Relaxed surfaces of TeSeO4 (P42/n)

Miller indices refer to the conventional cell with roughly a = 11.8 Å, c = 5.2 Å. A slab's termination, or an adsorbate's site, needn't be the most stable one. Unless it was free, the lattice is the bulk crystal's, which may come from another functional.

A (110) slab (64 O, 16 Se and 16 Te atoms), relaxed in r2SCAN+rVV10 with the first 48 atoms held:
96
Lattice="5.2306 0 0 0 16.6754 0 0 0 32.0177" pbc="T T F"
O 2.949 1.384 12.36
O 2.281 9.722 12.36
O 3.734 5.364 12.98
O 1.497 13.702 12.98
O 1.079 5.303 13.106
O 4.151 13.64 13.106
Te 2.297 6.821 13.205
O 0.334 7.818 13.224
Te 2.934 15.159 13.205
O 4.897 16.155 13.224
Te 4.912 1.365 13.357
Te 0.318 9.703 13.357
Se 4.927 5.248 14.248
Se 0.303 13.586 14.248
O 4.925 3.628 14.543
O 0.305 11.965 14.543
O 1.118 1.14 14.813
O 4.112 9.478 14.813
O 3.695 1.266 14.875
Se 2.312 2.408 14.929
O 1.536 9.604 14.875
Se 2.919 10.746 14.929
O 2.31 5.634 15.468
O 2.921 13.972 15.468
O 2.31 2.703 16.55
O 2.921 11.041 16.55
Se 2.312 5.93 17.088
O 3.695 7.072 17.143
Se 2.919 14.267 17.088
O 1.536 15.409 17.143
O 1.118 7.197 17.204
O 4.112 15.535 17.204
O 4.925 4.71 17.474
O 0.305 13.048 17.474
Se 4.927 3.089 17.77
Se 0.303 11.427 17.77
Te 4.912 6.973 18.661
Te 0.318 15.311 18.661
O 0.334 0.52 18.793
Te 2.297 1.516 18.813
O 4.897 8.858 18.793
Te 2.934 9.854 18.813
O 1.079 3.035 18.912
O 4.151 11.373 18.912
O 3.734 2.973 19.037
O 1.497 11.311 19.037
O 2.949 6.953 19.658
O 2.281 15.291 19.658
O 3.045 5.805 6.917
O 2.186 14.143 6.917
Se 2.973 5.872 8.502
Se 2.258 14.21 8.502
O 1.565 7.033 8.752
O 3.665 15.371 8.752
O 4.137 7.207 8.916
O 1.094 15.544 8.916
O 0.314 4.6 9.084
O 4.916 12.938 9.084
Se 0.3 2.97 9.336
Se 4.931 11.308 9.336
O 3.915 2.896 10.14
O 1.316 11.233 10.14
Te 0.34 6.843 10.211
Te 4.891 15.181 10.211
O 4.803 0.432 10.446
O 0.427 8.77 10.446
Te 2.914 1.243 10.493
Te 2.317 9.581 10.493
O 1.331 2.767 10.683
O 3.9 11.104 10.683
O 2.358 7.005 11.337
O 2.872 15.343 11.337
O 2.358 1.333 20.681
O 2.872 9.67 20.681
O 1.331 5.571 21.335
O 3.9 13.909 21.335
Te 2.914 7.094 21.524
Te 2.317 15.432 21.524
O 4.803 7.906 21.572
O 0.427 16.243 21.572
Te 0.34 1.495 21.807
Te 4.891 9.832 21.807
O 3.915 5.442 21.878
O 1.316 13.78 21.878
Se 0.3 5.367 22.682
Se 4.931 13.705 22.682
O 0.314 3.737 22.934
O 4.916 12.075 22.934
O 4.137 1.131 23.102
O 1.094 9.469 23.102
O 1.565 1.305 23.266
O 3.665 9.642 23.266
Se 2.973 2.466 23.515
Se 2.258 10.803 23.515
O 3.045 2.533 25.101
O 2.186 10.87 25.101

A (100) slab (32 O, 8 Se and 8 Te atoms), relaxed in r2SCAN+rVV10 with the first 30 atoms held:
48
Lattice="5.2306 0 0 0 11.7913 0 0 0 30.6397" pbc="T T F"
O 0.334 10.19 11.761
Se 4.927 4.956 11.89
Te 2.297 6.806 12.265
Te 2.297 10.881 12.479
Se 4.927 0.939 12.854
O 2.31 4.367 13.026
O 0.334 7.497 12.983
O 1.079 0.093 13.623
O 2.281 9.455 13.718
O 3.734 11.752 13.668
O 4.925 2.294 13.791
Se 2.312 3.429 14.38
Te 0.318 8.736 14.409
O 3.695 4.199 15.227
O 4.112 7.547 15.281
O 1.118 4.244 15.359
O 1.536 7.593 15.413
Te 4.912 3.055 16.23
Se 2.919 8.362 16.259
O 0.305 9.497 16.849
O 2.949 2.337 16.921
O 1.497 0.039 16.972
O 4.151 11.698 17.017
O 2.921 7.425 17.614
O 4.897 4.294 17.657
Se 0.303 10.852 17.786
Te 2.934 0.91 18.16
Te 2.934 4.985 18.375
Se 0.303 6.835 18.749
O 4.897 1.601 18.879
O 1.348 9.805 8.967
Se 2.664 11.124 8.952
O 3.959 10.314 9.663
O 2.146 0.387 10.085
Te 0.354 8.941 10.347
O 4.849 3.652 10.966
O 2.162 8.31 11.038
O 1.097 5.848 11.114
O 3.755 6.094 11.106
O 1.476 5.697 19.534
O 4.134 5.943 19.526
O 3.069 3.481 19.602
O 0.382 8.139 19.674
Te 4.876 2.85 20.292
O 3.084 11.404 20.554
O 1.272 1.478 20.976
Se 2.566 0.668 21.688
O 3.883 1.987 21.673
